Relaxed point defects in SrLu2S4 (Pnma)

Each is one defect in a periodic cell, named by the atoms that it adds and removes. Nearby atoms may have rearranged, and its site needn't be the most stable one. Unless it was free, the lattice is the bulk crystal's, which may come from another functional.

Sr in place of one S atom (Lu24S47Sr13, charge +2), loosely relaxed in r2SCAN+rVV10:
84
Lattice="0 -11.6749 0 -11.8559 0 0 0 0 -14.0446" pbc="T T T"
S -4.364 -6.734 -13.629
S -4.364 -3.009 -13.61
S -4.31 -10.691 -13.501
S -1.027 -10.697 -12.896
S -1.045 -6.801 -12.922
S -1.046 -2.915 -12.919
Lu -6.875 -6.795 -12.66
Lu -6.887 -2.927 -12.672
Lu -6.846 -10.693 -12.622
Lu -11.106 -8.744 -12.484
Lu -11.103 -4.859 -12.497
Lu -11.104 -0.972 -12.487
S -9.389 -10.698 -11.739
S -9.391 -6.798 -11.727
Sr -3.039 -4.867 -11.659
S -9.394 -2.922 -11.724
Sr -3.024 -8.73 -11.646
Sr -3.012 -0.99 -11.633
S -6.128 -8.689 -11.051
S -6.132 -1.032 -11.065
S -6.231 -4.858 -10.998
S -0.221 -8.749 -10.001
S -0.238 -4.865 -10.027
S -0.223 -0.973 -10.002
Sr -8.996 -8.7 -9.435
Sr -8.999 -1.029 -9.432
S -3.418 -10.704 -9.312
S -3.46 -6.803 -9.301
Sr -8.983 -4.865 -9.313
S -3.457 -2.939 -9.31
S -6.951 -10.706 -8.618
Lu -5.138 -8.746 -8.552
Lu -5.142 -0.999 -8.573
Lu -5.187 -4.873 -8.546
Lu -0.919 -10.698 -8.42
Lu -0.919 -6.78 -8.384
Lu -0.921 -2.946 -8.387
S -6.965 -6.846 -8.064
S -6.965 -2.898 -8.073
S -10.301 -6.822 -7.351
S -10.304 -2.905 -7.354
S -10.128 -10.695 -7.284
S -1.48 -8.751 -6.634
S -1.483 -4.863 -6.593
S -1.475 -0.973 -6.638
Lu -7.611 -10.682 -6.214
S -5.125 -8.994 -5.897
S -4.906 -4.879 -5.898
S -5.081 -0.804 -5.935
Lu -10.859 -4.86 -5.575
Lu -10.899 -8.705 -5.54
Lu -10.9 -1.015 -5.547
Lu -6.694 -6.832 -5.428
Lu -6.682 -2.935 -5.442
Sr -2.635 -10.699 -4.818
Sr -2.886 -6.83 -4.733
Sr -2.882 -2.899 -4.741
S -8.341 -4.868 -4.57
S -8.385 -8.807 -4.509
S -8.384 -0.937 -4.546
S -11.575 -10.7 -3.942
S -11.568 -6.793 -3.94
S -11.568 -2.928 -3.942
Sr -6.024 -10.858 -3.702
S -5.592 -6.953 -3.007
S -5.588 -2.72 -3.01
S -2.446 -8.773 -2.426
S -2.473 -4.859 -2.422
S -2.432 -0.955 -2.425
Sr -8.815 -6.808 -2.231
Sr -8.817 -2.908 -2.241
Sr -9.101 -10.69 -2.105
Lu -0.848 -10.7 -1.479
Lu -0.823 -6.785 -1.516
Lu -4.975 -4.848 -1.463
Lu -0.819 -2.942 -1.514
Lu -4.791 -8.718 -1.176
S -10.858 -4.86 -1.071
S -10.892 -0.997 -1.051
Lu -4.747 -1.002 -1.126
S -10.898 -8.723 -1.049
S -7.363 -8.809 -0.46
S -7.346 -0.902 -0.47
S -7.42 -4.858 -0.422

Sr in place of one S atom (Lu24S47Sr13, charge +4), relaxed in r2SCAN+rVV10:
84
Lattice="0 -11.6749 0 -11.8559 0 0 0 0 -14.0446" pbc="T T T"
S -4.333 -10.683 -13.805
S -4.361 -6.672 -13.576
S -4.351 -3.174 -13.446
S -1.065 -10.694 -12.904
S -1.051 -6.804 -12.932
S -1.055 -2.897 -12.947
Lu -6.829 -10.677 -12.685
Lu -6.909 -6.79 -12.636
Lu -6.923 -2.974 -12.598
Lu -11.109 -8.747 -12.497
Lu -11.1 -4.851 -12.51
Lu -11.108 -0.952 -12.504
S -9.358 -10.697 -11.805
S -9.398 -6.802 -11.745
S -9.403 -2.899 -11.736
Sr -3.024 -8.748 -11.633
Sr -2.944 -4.905 -11.555
Sr -2.968 -0.994 -11.573
S -6.1 -8.719 -11.074
S -6.094 -0.996 -11.12
S -6.267 -4.883 -10.965
S -0.215 -8.743 -10.023
S -0.218 -4.85 -10.037
S -0.218 -0.96 -10.019
Sr -9 -8.705 -9.443
Sr -9.016 -1.004 -9.426
S -3.398 -10.709 -9.291
S -3.441 -6.824 -9.269
Sr -8.99 -4.867 -9.305
S -3.434 -2.943 -9.28
S -6.951 -10.715 -8.584
Lu -5.135 -1.008 -8.604
Lu -5.123 -8.769 -8.526
Lu -5.172 -4.89 -8.535
Lu -0.879 -10.679 -8.432
Lu -0.881 -6.774 -8.396
Lu -0.879 -2.934 -8.388
S -6.945 -6.873 -8.052
S -6.953 -2.896 -8.093
S -10.09 -10.665 -7.264
S -10.277 -6.805 -7.342
S -10.269 -2.884 -7.34
S -1.478 -8.723 -6.667
S -1.441 -0.957 -6.662
S -1.483 -4.852 -6.62
Lu -7.542 -10.596 -6.149
S -4.921 -4.878 -5.892
S -5.06 -0.828 -5.926
S -5.206 -9.076 -5.805
Lu -10.872 -4.843 -5.592
Lu -10.892 -0.987 -5.562
Lu -10.909 -8.678 -5.541
Lu -6.701 -2.963 -5.48
Lu -6.728 -6.83 -5.42
Sr -2.621 -10.662 -4.951
Sr -2.87 -6.797 -4.756
Sr -2.85 -2.901 -4.792
S -8.36 -4.845 -4.567
S -8.409 -8.777 -4.472
S -8.318 -0.868 -4.514
S -11.618 -10.686 -3.955
S -11.57 -2.891 -3.953
S -11.601 -6.767 -3.947
Sr -5.816 -11.438 -3.402
S -5.605 -6.872 -3.014
S -5.57 -2.733 -2.98
S -2.551 -8.784 -2.472
S -2.613 -0.874 -2.478
S -2.511 -4.825 -2.418
Sr -9.155 -10.644 -2.157
Sr -8.853 -6.773 -2.226
Sr -8.853 -2.911 -2.233
Lu -0.919 -10.674 -1.494
Lu -0.861 -6.768 -1.533
Lu -0.828 -2.931 -1.544
Lu -5.004 -4.868 -1.444
Lu -4.813 -8.485 -1.153
S -10.953 -8.713 -1.071
S -10.897 -4.843 -1.087
S -10.934 -0.964 -1.08
Lu -4.676 -1.309 -0.912
S -7.252 -0.873 -0.6
S -7.347 -8.798 -0.514
S -7.447 -4.841 -0.399

Sr in place of one S atom (Lu24S47Sr13, charge +3, atomic moments summing to 0.4 μB), relaxed in r2SCAN+rVV10:
84
Lattice="0 -11.6749 0 -11.8559 0 0 0 0 -14.0446" pbc="T T T"
S -4.307 -10.686 -13.567
S -4.361 -6.693 -13.609
S -4.36 -3.043 -13.583
S -1.037 -10.698 -12.895
S -1.051 -6.805 -12.923
S -1.05 -2.915 -12.925
Lu -6.889 -6.787 -12.654
Lu -6.899 -2.937 -12.652
Lu -6.84 -10.691 -12.627
Lu -11.109 -8.747 -12.49
Lu -11.104 -4.86 -12.503
Lu -11.109 -0.97 -12.491
S -9.381 -10.699 -11.76
S -9.393 -6.802 -11.739
S -9.397 -2.919 -11.734
Sr -3.012 -8.735 -11.634
Sr -3.01 -4.87 -11.628
Sr -3 -0.99 -11.623
S -6.116 -8.689 -11.061
S -6.116 -1.028 -11.075
S -6.232 -4.862 -10.993
S -0.216 -8.746 -10.007
S -0.227 -4.864 -10.029
S -0.217 -0.974 -10.006
Sr -8.997 -8.7 -9.443
Sr -9 -1.028 -9.439
S -3.415 -10.704 -9.307
S -3.451 -6.807 -9.289
Sr -8.982 -4.866 -9.312
S -3.45 -2.938 -9.296
S -6.951 -10.708 -8.625
Lu -5.134 -8.746 -8.551
Lu -5.134 -1.002 -8.573
Lu -5.18 -4.876 -8.541
Lu -0.909 -10.695 -8.431
Lu -0.904 -6.778 -8.384
Lu -0.905 -2.948 -8.388
S -6.957 -6.852 -8.058
S -6.957 -2.894 -8.069
S -10.114 -10.692 -7.281
S -10.289 -6.824 -7.341
S -10.29 -2.903 -7.346
S -1.469 -8.748 -6.642
S -1.479 -4.862 -6.595
S -1.463 -0.972 -6.649
Lu -7.615 -10.679 -6.226
S -5.151 -9.027 -5.876
S -4.912 -4.879 -5.891
S -5.088 -0.787 -5.918
Lu -10.86 -4.86 -5.575
Lu -10.901 -8.701 -5.534
Lu -10.903 -1.018 -5.549
Lu -6.699 -6.832 -5.425
Lu -6.686 -2.935 -5.44
Sr -2.607 -10.698 -4.874
Sr -2.876 -2.901 -4.756
Sr -2.878 -6.823 -4.745
S -8.34 -4.867 -4.563
S -8.369 -8.839 -4.491
S -8.369 -0.905 -4.535
S -11.59 -10.701 -3.944
S -11.571 -6.793 -3.936
S -11.565 -2.922 -3.94
Sr -6.005 -10.894 -3.644
S -5.589 -6.956 -3.006
S -5.585 -2.708 -3.005
S -2.485 -8.791 -2.445
S -2.487 -4.856 -2.43
S -2.479 -0.933 -2.443
Sr -8.83 -6.805 -2.227
Sr -8.831 -2.909 -2.235
Sr -9.148 -10.687 -2.102
Lu -0.881 -10.697 -1.477
Lu -0.843 -6.781 -1.518
Lu -4.987 -4.849 -1.472
Lu -0.832 -2.942 -1.521
S -10.924 -8.721 -1.057
Lu -4.776 -8.63 -1.13
S -10.875 -4.861 -1.078
Lu -4.736 -1.085 -1.077
S -10.916 -0.997 -1.057
S -7.34 -8.825 -0.491
S -7.321 -0.881 -0.507
S -7.428 -4.854 -0.422

Lu in place of one S atom (Lu25S47Sr12, charge +1), relaxed in r2SCAN+rVV10:
84
Lattice="0 -11.6749 0 -11.8559 0 0 0 0 -14.0446" pbc="T T T"
S -4.387 -6.81 -13.731
S -4.344 -10.655 -13.576
S -4.355 -2.981 -13.602
S -1.019 -10.686 -12.913
S -1.035 -6.786 -12.905
S -1.025 -2.898 -12.929
Lu -6.838 -6.807 -12.673
Lu -6.867 -2.912 -12.661
Lu -6.845 -10.672 -12.626
Lu -11.095 -8.732 -12.482
Lu -11.083 -4.841 -12.484
Lu -11.082 -0.956 -12.494
S -9.383 -10.688 -11.717
Sr -3.07 -8.729 -11.708
S -9.378 -6.786 -11.721
Sr -3.066 -4.884 -11.713
S -9.379 -2.906 -11.698
Sr -3.027 -0.976 -11.688
S -6.132 -1.001 -11.063
S -6.141 -8.7 -11.008
S -6.214 -4.867 -11.002
S -0.237 -8.747 -10.012
S -0.243 -4.843 -10.03
S -0.22 -0.946 -10.013
Sr -8.984 -8.708 -9.422
S -3.449 -2.945 -9.36
Sr -8.994 -1.004 -9.396
S -3.419 -10.707 -9.325
S -3.474 -6.828 -9.331
Sr -8.975 -4.868 -9.311
Lu -5.162 -4.899 -8.559
Lu -5.131 -1.013 -8.601
S -6.951 -10.738 -8.505
Lu -5.13 -8.796 -8.482
Lu -0.917 -10.687 -8.4
Lu -0.943 -6.771 -8.415
Lu -0.928 -2.91 -8.399
S -6.946 -2.916 -8.097
S -6.958 -6.869 -8.041
S -10.335 -6.805 -7.37
S -10.297 -2.885 -7.376
S -10.185 -10.619 -7.279
S -1.558 -8.722 -6.638
S -1.483 -4.848 -6.618
S -1.431 -0.956 -6.625
Lu -7.694 -10.442 -6.1
S -4.799 -1.049 -5.978
S -4.872 -4.927 -5.92
S -5.236 -9.15 -5.788
Lu -10.862 -4.837 -5.605
Lu -10.861 -0.97 -5.572
Lu -10.979 -8.653 -5.533
Lu -6.657 -3.027 -5.484
Lu -6.679 -6.868 -5.403
Sr -2.654 -10.676 -4.763
Sr -2.879 -6.807 -4.687
Sr -2.795 -2.927 -4.734
S -8.352 -4.873 -4.602
S -8.308 -0.925 -4.637
S -8.51 -8.635 -4.464
S -11.53 -2.896 -3.951
S -11.548 -10.684 -3.945
S -11.628 -6.726 -3.941
Lu -5.905 -0.013 -3.896
S -5.593 -6.826 -3.025
S -5.632 -2.72 -3.042
S -2.431 -8.753 -2.393
S -2.456 -4.823 -2.386
S -2.421 -0.935 -2.409
Sr -8.802 -2.892 -2.269
Sr -8.945 -10.625 -2.15
Sr -8.822 -6.749 -2.204
Lu -0.796 -10.678 -1.492
Lu -0.831 -6.773 -1.491
Lu -0.785 -2.896 -1.519
Lu -4.944 -8.835 -1.432
Lu -4.954 -4.82 -1.421
Lu -4.775 -0.971 -1.168
S -10.872 -8.7 -1.054
S -10.848 -4.836 -1.061
S -10.833 -0.956 -1.063
S -7.418 -8.763 -0.402
S -7.411 -4.828 -0.406
S -7.362 -0.916 -0.442

Lu in place of one S atom (Lu25S47Sr12, charge +3, atomic moments summing to 1 μB), loosely relaxed in r2SCAN+rVV10:
84
Lattice="0 -11.6749 0 -11.8559 0 0 0 0 -14.0446" pbc="T T T"
S -4.38 -6.77 -13.691
S -4.346 -10.654 -13.627
S -4.367 -3.004 -13.587
S -1.037 -10.686 -12.913
S -1.045 -6.786 -12.91
S -1.038 -2.892 -12.936
Lu -6.854 -10.663 -12.62
Lu -6.865 -6.802 -12.643
Lu -6.905 -2.93 -12.64
Lu -11.108 -8.732 -12.492
Lu -11.091 -4.839 -12.499
Lu -11.091 -0.951 -12.504
S -9.386 -10.685 -11.738
Sr -3.044 -8.738 -11.675
S -9.387 -6.789 -11.736
Sr -3.029 -4.885 -11.675
S -9.396 -2.902 -11.708
Sr -2.994 -0.979 -11.657
S -6.121 -1.002 -11.085
S -6.121 -8.703 -11.004
S -6.215 -4.871 -10.992
S -0.231 -8.736 -10.021
S -0.232 -4.842 -10.042
S -0.218 -0.942 -10.025
Sr -8.986 -8.706 -9.447
Sr -9.002 -1.006 -9.408
S -3.427 -10.726 -9.318
S -3.471 -6.854 -9.316
Sr -8.98 -4.875 -9.318
S -3.438 -2.963 -9.344
Lu -5.149 -4.929 -8.558
Lu -5.136 -1.045 -8.628
S -6.95 -10.759 -8.507
Lu -5.13 -8.826 -8.471
Lu -0.914 -10.677 -8.431
Lu -0.931 -6.762 -8.423
Lu -0.902 -2.912 -8.416
S -6.939 -2.942 -8.107
S -6.939 -6.914 -8.005
S -10.322 -6.808 -7.363
S -10.272 -2.877 -7.365
S -10.19 -10.614 -7.288
S -1.56 -8.711 -6.656
S -1.473 -4.839 -6.629
S -1.412 -0.946 -6.645
Lu -7.739 -10.408 -6.134
S -4.763 -1.099 -5.991
S -4.879 -4.946 -5.908
S -5.273 -9.254 -5.689
Lu -10.859 -4.831 -5.61
Lu -10.875 -0.973 -5.58
Lu -10.993 -8.632 -5.522
Lu -6.653 -3.064 -5.519
Lu -6.7 -6.873 -5.374
Sr -2.586 -10.669 -4.824
Sr -2.758 -2.933 -4.753
Sr -2.848 -6.79 -4.696
S -8.341 -4.869 -4.585
S -8.26 -0.859 -4.615
S -8.517 -8.647 -4.433
Lu -5.85 -0.025 -3.987
S -11.549 -10.685 -3.947
S -11.64 -6.71 -3.94
S -11.515 -2.884 -3.948
S -5.584 -6.829 -3.017
S -5.639 -2.676 -3.044
S -2.459 -8.759 -2.419
S -2.471 -4.805 -2.388
S -2.483 -0.905 -2.438
Sr -8.815 -2.886 -2.251
Sr -8.851 -6.743 -2.182
Sr -9.009 -10.618 -2.127
Lu -0.828 -10.668 -1.486
Lu -0.842 -6.759 -1.49
Lu -0.795 -2.89 -1.519
Lu -4.961 -4.834 -1.423
Lu -4.888 -8.698 -1.325
S -10.9 -8.693 -1.062
S -10.865 -4.823 -1.072
Lu -4.774 -1.041 -1.094
S -10.864 -0.948 -1.074
S -7.345 -0.891 -0.466
S -7.385 -8.767 -0.43
S -7.412 -4.83 -0.407

Lu in place of one S atom (Lu25S47Sr12, charge +5), relaxed in r2SCAN+rVV10:
84
Lattice="0 -11.6749 0 -11.8559 0 0 0 0 -14.0446" pbc="T T T"
S -4.283 -10.635 -13.648
S -4.362 -6.752 -13.584
S -4.357 -3.145 -13.432
S -1.046 -2.881 -12.953
S -1.031 -10.688 -12.918
S -1.034 -6.789 -12.925
Lu -6.83 -10.62 -12.673
Lu -6.925 -6.826 -12.641
Lu -11.09 -8.735 -12.507
Lu -11.086 -4.84 -12.51
Lu -6.868 -3.084 -12.481
Lu -11.098 -0.943 -12.516
S -9.344 -10.703 -11.814
S -9.403 -6.788 -11.725
S -9.38 -2.883 -11.748
Sr -2.985 -8.742 -11.631
Sr -2.928 -4.91 -11.575
Sr -2.906 -0.97 -11.543
S -6.098 -0.98 -11.167
S -6.112 -8.718 -11.056
S -6.219 -4.958 -10.938
S -0.198 -8.745 -10.028
S -0.209 -4.832 -10.04
S -0.196 -0.945 -10.016
Sr -8.993 -8.7 -9.428
Sr -9.026 -0.987 -9.418
S -3.413 -10.706 -9.284
S -3.439 -6.828 -9.293
Sr -9.001 -4.875 -9.304
S -3.444 -2.932 -9.297
Lu -5.15 -0.996 -8.657
S -6.946 -10.714 -8.563
Lu -5.123 -8.752 -8.525
Lu -5.129 -4.91 -8.53
Lu -0.883 -10.664 -8.428
Lu -0.886 -6.773 -8.414
Lu -0.887 -2.919 -8.405
S -6.942 -2.907 -8.175
S -6.945 -6.858 -8.041
S -10.294 -6.795 -7.349
S -10.269 -2.869 -7.334
S -10.091 -10.66 -7.249
S -1.497 -8.714 -6.671
S -1.498 -0.944 -6.662
S -1.492 -4.844 -6.636
Lu -7.455 -10.536 -6.119
S -4.922 -4.874 -5.9
S -5.137 -0.811 -5.886
S -5.182 -9.03 -5.816
Lu -10.894 -4.842 -5.597
Lu -6.782 -3.094 -5.618
Lu -10.965 -0.964 -5.594
Lu -10.932 -8.666 -5.55
Lu -6.722 -6.848 -5.412
Sr -2.705 -10.622 -4.919
Sr -2.821 -2.919 -4.808
Sr -2.865 -6.791 -4.744
S -8.378 -4.856 -4.562
S -8.431 -8.733 -4.499
S -8.33 -0.903 -4.549
S -11.633 -10.678 -3.968
S -11.573 -2.875 -3.957
S -11.627 -6.75 -3.948
Lu -6.045 -0.552 -3.507
S -5.609 -6.839 -3.003
S -5.539 -2.899 -3.034
S -2.529 -8.762 -2.451
S -2.616 -0.852 -2.515
S -2.492 -4.787 -2.406
Sr -9.147 -10.547 -2.227
Sr -8.849 -6.752 -2.22
Sr -8.894 -2.914 -2.22
Lu -0.882 -10.637 -1.501
Lu -0.865 -6.748 -1.521
Lu -0.788 -2.919 -1.536
Lu -4.941 -4.927 -1.355
Lu -4.848 -8.559 -1.213
S -10.95 -8.677 -1.077
S -10.88 -4.83 -1.087
S -10.877 -0.937 -1.092
S -7.043 -0.585 -1.015
Lu -4.522 -1.182 -0.828
S -7.376 -8.736 -0.462
S -7.413 -4.797 -0.383

Lu in place of one S atom (Lu25S47Sr12, charge -1), relaxed in r2SCAN+rVV10:
84
Lattice="0 -11.6749 0 -11.8559 0 0 0 0 -14.0446" pbc="T T T"
S -4.4 -10.704 -13.662
S -4.418 -2.902 -13.654
S -4.422 -6.832 -13.647
S -1.025 -6.831 -12.951
S -1.024 -2.901 -12.953
S -1.002 -10.707 -12.947
Lu -6.908 -10.725 -12.779
Lu -6.892 -6.828 -12.655
Lu -6.886 -2.9 -12.659
Lu -11.061 -8.773 -12.516
Lu -11.106 -4.872 -12.5
Lu -11.06 -0.971 -12.523
Sr -3.07 -4.868 -11.779
Sr -3.056 -0.972 -11.753
Sr -3.05 -8.765 -11.746
S -9.412 -6.8 -11.706
S -9.411 -2.94 -11.712
S -9.339 -10.702 -11.533
S -6.246 -8.821 -10.96
S -6.232 -4.865 -11.026
S -6.233 -0.924 -10.986
S -0.337 -8.731 -10.065
S -0.346 -0.995 -10.069
S -0.265 -4.864 -10.038
Lu -7.187 -10.718 -9.468
S -3.448 -10.704 -9.403
S -3.464 -6.76 -9.417
S -3.459 -2.984 -9.423
Sr -9.339 -8.514 -9.297
Sr -8.949 -4.875 -9.306
Sr -9.371 -1.252 -9.301
Lu -5.199 -4.866 -8.59
Lu -4.995 -1.054 -8.497
Lu -0.948 -10.7 -8.412
Lu -4.995 -8.68 -8.449
Lu -0.995 -6.783 -8.387
Lu -0.998 -2.946 -8.385
S -6.974 -6.851 -8.12
S -6.983 -2.875 -8.132
S -10.189 -10.712 -7.46
S -10.39 -6.751 -7.344
S -10.396 -2.991 -7.338
S -1.495 -8.769 -6.636
S -1.537 -4.864 -6.593
S -1.498 -0.953 -6.637
S -4.881 -4.849 -5.956
S -4.858 -8.731 -5.867
S -4.867 -0.953 -5.902
Lu -6.698 -10.669 -5.647
Lu -10.857 -8.773 -5.629
Lu -10.861 -0.964 -5.626
Lu -6.684 -6.778 -5.494
Lu -10.922 -4.871 -5.549
Lu -6.687 -2.901 -5.507
Sr -2.856 -10.697 -4.697
S -8.352 -8.738 -4.691
Sr -2.856 -6.803 -4.689
S -8.371 -4.851 -4.662
Sr -2.865 -2.908 -4.695
S -8.353 -0.956 -4.705
S -11.556 -10.703 -3.994
S -11.567 -6.854 -3.964
S -11.567 -2.881 -3.965
S -5.644 -10.704 -3.095
S -5.629 -6.801 -3.035
S -5.633 -2.928 -3.045
Sr -8.743 -10.7 -2.363
S -2.432 -8.759 -2.346
Sr -8.764 -6.802 -2.307
S -2.432 -4.866 -2.34
Sr -8.767 -2.921 -2.317
S -2.432 -0.97 -2.347
Lu -0.741 -10.704 -1.542
Lu -0.743 -6.818 -1.529
Lu -0.747 -2.915 -1.532
Lu -4.969 -8.772 -1.42
Lu -4.964 -4.86 -1.391
Lu -4.969 -0.955 -1.426
S -10.794 -8.772 -1.084
S -10.809 -4.865 -1.081
S -10.795 -0.962 -1.088
S -7.449 -8.748 -0.423
S -7.436 -4.864 -0.382
S -7.451 -0.993 -0.438

Lu in place of one S atom (Lu25S47Sr12, charge +2, atomic moments summing to 0.6 μB), relaxed in r2SCAN+rVV10:
84
Lattice="0 -11.6749 0 -11.8559 0 0 0 0 -14.0446" pbc="T T T"
S -4.387 -6.801 -13.722
S -4.353 -10.654 -13.588
S -4.366 -2.979 -13.617
S -1.025 -10.69 -12.912
S -1.041 -6.789 -12.907
S -1.03 -2.898 -12.929
Lu -6.847 -6.802 -12.658
Lu -6.859 -10.674 -12.609
Lu -6.878 -2.922 -12.649
Lu -11.102 -8.733 -12.487
Lu -11.088 -4.843 -12.486
Lu -11.08 -0.958 -12.495
S -9.391 -10.685 -11.714
Sr -3.06 -8.733 -11.696
S -9.382 -6.788 -11.726
Sr -3.058 -4.886 -11.713
S -9.386 -2.913 -11.694
Sr -3.009 -0.98 -11.682
S -6.125 -1.006 -11.064
S -6.136 -8.699 -11.006
S -6.211 -4.872 -10.991
S -0.241 -8.741 -10.016
S -0.245 -4.849 -10.034
S -0.226 -0.949 -10.018
Sr -8.992 -8.706 -9.44
S -3.448 -2.959 -9.36
Sr -8.999 -1.01 -9.401
S -3.431 -10.725 -9.332
S -3.473 -6.842 -9.325
Sr -8.979 -4.876 -9.314
Lu -5.157 -4.917 -8.558
Lu -5.135 -1.037 -8.613
S -6.957 -10.751 -8.516
Lu -5.134 -8.812 -8.489
Lu -0.93 -10.685 -8.421
Lu -0.941 -6.769 -8.414
Lu -0.924 -2.918 -8.407
S -6.943 -2.935 -8.1
S -6.952 -6.895 -8.02
S -10.332 -6.814 -7.364
S -10.29 -2.888 -7.376
S -10.211 -10.62 -7.295
S -1.566 -8.723 -6.642
S -1.48 -4.846 -6.618
S -1.421 -0.952 -6.632
Lu -7.761 -10.384 -6.151
S -4.766 -1.087 -5.987
S -4.87 -4.937 -5.912
S -5.255 -9.191 -5.77
Lu -10.858 -4.836 -5.608
Lu -10.864 -0.982 -5.578
Lu -10.998 -8.641 -5.521
Lu -6.644 -3.041 -5.5
Lu -6.689 -6.859 -5.386
Sr -2.602 -10.684 -4.763
Sr -2.864 -6.806 -4.684
Sr -2.774 -2.929 -4.728
S -8.273 -0.887 -4.654
S -8.343 -4.863 -4.591
S -8.52 -8.626 -4.45
Lu -5.871 -11.56 -4.023
S -11.533 -10.692 -3.944
S -11.635 -6.717 -3.938
S -11.511 -2.895 -3.948
S -5.587 -6.828 -3.022
S -5.635 -2.676 -3.048
S -2.439 -8.76 -2.392
S -2.458 -4.818 -2.381
S -2.43 -0.936 -2.39
Sr -8.791 -2.879 -2.257
Sr -8.83 -6.746 -2.184
Sr -8.94 -10.631 -2.129
Lu -0.794 -10.679 -1.486
Lu -0.828 -6.772 -1.487
Lu -0.778 -2.895 -1.513
Lu -4.93 -8.796 -1.396
Lu -4.955 -4.828 -1.422
Lu -4.803 -0.969 -1.152
S -10.873 -8.701 -1.057
S -10.848 -4.834 -1.061
S -10.834 -0.956 -1.063
S -7.405 -8.763 -0.396
S -7.409 -4.829 -0.408
S -7.374 -0.922 -0.402

Lu in place of one S atom (Lu25S47Sr12, charge +4, atomic moments summing to 0.4 μB), loosely relaxed in r2SCAN+rVV10:
84
Lattice="0 -11.6749 0 -11.8559 0 0 0 0 -14.0446" pbc="T T T"
S -4.371 -6.844 -13.683
S -4.289 -10.635 -13.589
S -4.33 -3.083 -13.515
S -1.024 -10.687 -12.91
S -1.035 -6.789 -12.922
S -1.034 -2.885 -12.931
Lu -6.841 -10.652 -12.683
Lu -6.895 -6.81 -12.676
Lu -6.865 -2.995 -12.614
Lu -11.089 -8.732 -12.487
Lu -11.085 -4.841 -12.491
Lu -11.089 -0.946 -12.494
S -9.348 -10.696 -11.785
S -9.362 -2.885 -11.751
Sr -3.006 -8.731 -11.658
S -9.384 -6.783 -11.73
Sr -2.98 -4.902 -11.635
Sr -2.937 -0.964 -11.555
S -6.138 -8.715 -11.077
S -6.123 -0.985 -11.123
S -6.218 -4.886 -11.008
S -0.22 -8.747 -10.013
S -0.239 -4.83 -10.025
S -0.22 -0.944 -10.003
Sr -9.017 -8.69 -9.42
Sr -9.038 -0.978 -9.407
S -3.414 -10.69 -9.29
S -3.433 -6.796 -9.317
Sr -9.007 -4.854 -9.323
S -3.449 -2.911 -9.298
S -6.966 -10.684 -8.551
Lu -5.127 -8.715 -8.581
Lu -5.153 -4.881 -8.577
Lu -5.156 -0.965 -8.637
Lu -0.898 -10.668 -8.4
Lu -0.898 -6.781 -8.392
Lu -0.908 -2.909 -8.38
S -6.962 -6.819 -8.084
S -6.951 -2.882 -8.148
S -10.293 -6.793 -7.357
S -10.102 -10.668 -7.25
S -10.284 -2.863 -7.334
S -1.509 -8.734 -6.639
S -1.499 -4.846 -6.622
S -1.539 -0.932 -6.625
Lu -7.377 -10.537 -6.09
S -5.146 -8.952 -5.917
S -4.913 -4.852 -5.932
S -5.197 -0.741 -5.836
Lu -10.919 -8.677 -5.559
Lu -10.888 -4.846 -5.607
Lu -6.764 -3.07 -5.583
Lu -10.977 -0.957 -5.581
Lu -6.716 -6.834 -5.441
Sr -2.776 -10.627 -4.816
Sr -2.798 -2.922 -4.764
Sr -2.862 -6.799 -4.739
S -8.372 -4.852 -4.581
S -8.411 -8.737 -4.511
S -8.39 -0.896 -4.527
S -11.604 -10.666 -3.954
S -11.551 -2.897 -3.953
S -11.588 -6.757 -3.946
Lu -6.136 -0.507 -3.416
S -5.585 -6.848 -3.041
S -5.488 -2.871 -3.044
S -2.441 -0.937 -2.454
S -2.483 -8.765 -2.43
S -2.471 -4.816 -2.406
Sr -9.109 -10.574 -2.181
Sr -8.825 -6.768 -2.238
Sr -8.911 -2.948 -2.226
Lu -0.841 -10.656 -1.495
Lu -0.849 -6.771 -1.522
Lu -0.783 -2.924 -1.517
Lu -4.897 -8.725 -1.351
Lu -4.924 -4.943 -1.374
S -10.914 -8.686 -1.057
S -10.864 -4.857 -1.065
S -10.848 -0.955 -1.063
Lu -4.501 -1.08 -0.913
S -7.147 -0.811 -0.822
S -7.395 -8.772 -0.468
S -7.404 -4.822 -0.425
